Relaxed structures from a DFT study of S on Ti's site in TiC (Fm-3m)

They can include metastable forms and reference structures, such as a clean host or a free molecule. Learned potentials proposed many of the starting structures, and made any amorphous part.

A periodic cell (C64STi63), relaxed in PBEsol:
128
Lattice="0 8.5862 8.5862 8.5862 0 8.5862 8.5862 8.5862 0" pbc="T T T"
Ti 4.302 4.306 0.002
Ti 4.289 2.145 2.15
Ti 2.142 4.293 2.15
C 4.292 4.296 2.148
Ti 6.437 4.294 2.146
C 6.447 6.451 2.136
Ti 8.584 6.455 2.132
C 2.143 2.147 2.151
C 8.598 8.601 2.204
Ti 10.71 8.589 2.184
Ti 8.585 10.714 2.184
C 4.288 2.147 4.296
Ti 6.434 2.145 4.294
C 2.143 4.291 4.296
Ti 4.29 4.294 4.293
C 6.435 4.296 4.291
Ti 8.581 4.306 4.282
Ti 2.142 6.437 4.294
C 4.292 6.439 4.291
Ti 6.437 6.441 4.293
C 8.583 6.436 4.298
Ti 10.729 6.439 4.296
Ti 4.302 8.585 4.282
C 6.433 8.586 4.298
Ti 8.58 8.583 4.311
C 10.732 8.586 4.304
Ti 12.869 8.585 4.3
Ti 6.435 10.733 4.296
C 8.582 10.736 4.304
Ti 10.731 10.735 4.301
Ti 8.581 12.873 4.3
C 6.432 2.147 6.441
Ti 8.585 2.188 6.399
C 4.288 4.291 6.44
Ti 6.434 4.293 6.442
C 8.583 4.296 6.44
Ti 10.735 4.3 6.435
C 2.143 6.436 6.441
Ti 4.289 6.437 6.442
C 6.435 6.438 6.443
Ti 8.58 6.44 6.442
C 10.728 6.44 6.442
Ti 12.873 6.439 6.441
C 4.292 8.587 6.44
Ti 6.436 8.584 6.442
C 8.581 8.584 6.448
Ti 10.725 8.585 6.445
C 12.866 8.586 6.437
C 6.436 10.732 6.442
Ti 8.581 10.728 6.445
C 10.726 10.73 6.443
Ti 12.868 10.735 6.438
Ti 6.435 12.877 6.441
C 8.582 12.869 6.437
Ti 10.731 12.872 6.438
Ti 14.986 8.589 6.459
Ti 8.585 14.989 6.459
C 8.609 2.051 8.56
Ti 10.771 2.188 8.585
C 6.442 4.285 8.586
Ti 8.586 4.292 8.584
C 10.73 4.296 8.586
C 4.282 6.446 8.586
Ti 6.432 6.435 8.589
C 8.582 6.426 8.588
Ti 10.728 6.44 8.589
C 12.872 6.436 8.587
Ti 15.037 6.455 8.585
C 2.047 8.613 8.56
Ti 4.288 8.59 8.584
C 6.422 8.586 8.588
Ti 8.576 8.58 8.593
C 10.721 8.584 8.589
Ti 12.859 8.583 8.59
C 14.966 8.601 8.572
C 4.292 10.733 8.586
Ti 6.436 10.732 8.589
C 8.581 10.725 8.589
Ti 10.725 10.728 8.589
C 12.866 10.736 8.587
Ti 14.986 10.714 8.584
C 6.433 12.876 8.587
Ti 8.58 12.863 8.59
C 10.732 12.869 8.587
Ti 12.869 12.873 8.588
C 8.598 14.969 8.572
Ti 10.71 14.989 8.584
Ti 6.44 4.288 10.73
C 8.584 4.285 10.728
Ti 4.285 6.444 10.73
C 6.435 6.439 10.735
Ti 8.581 6.435 10.738
C 10.727 6.438 10.735
Ti 12.876 6.441 10.733
C 4.282 8.588 10.728
Ti 6.432 8.584 10.738
C 8.582 8.586 10.748
Ti 10.728 8.584 10.734
C 12.872 8.586 10.737
Ti 15.037 8.588 10.719
C 6.435 10.73 10.735
Ti 8.58 10.732 10.734
C 10.728 10.732 10.734
Ti 12.873 10.733 10.735
C 15.029 10.724 10.727
C 8.583 12.876 10.737
Ti 10.729 12.877 10.735
C 12.875 12.879 10.733
C 10.72 15.032 10.727
Ti 6.44 6.444 12.885
C 8.584 6.446 12.888
C 6.442 8.588 12.888
Ti 8.586 8.59 12.881
C 10.73 8.587 12.877
C 8.583 10.733 12.877
Ti 10.735 10.739 12.874
C 12.88 10.735 12.876
C 10.731 12.884 12.876
Ti 12.879 12.883 12.877
C 15.023 12.879 12.881
C 12.875 15.027 12.881
Ti 10.771 8.588 14.985
C 10.743 10.747 15.013
Ti 12.882 10.739 15.021
C 12.88 12.884 15.025
C 15.029 15.032 15.036
C 8.609 8.613 15.122
S 8.876 8.879 16.88
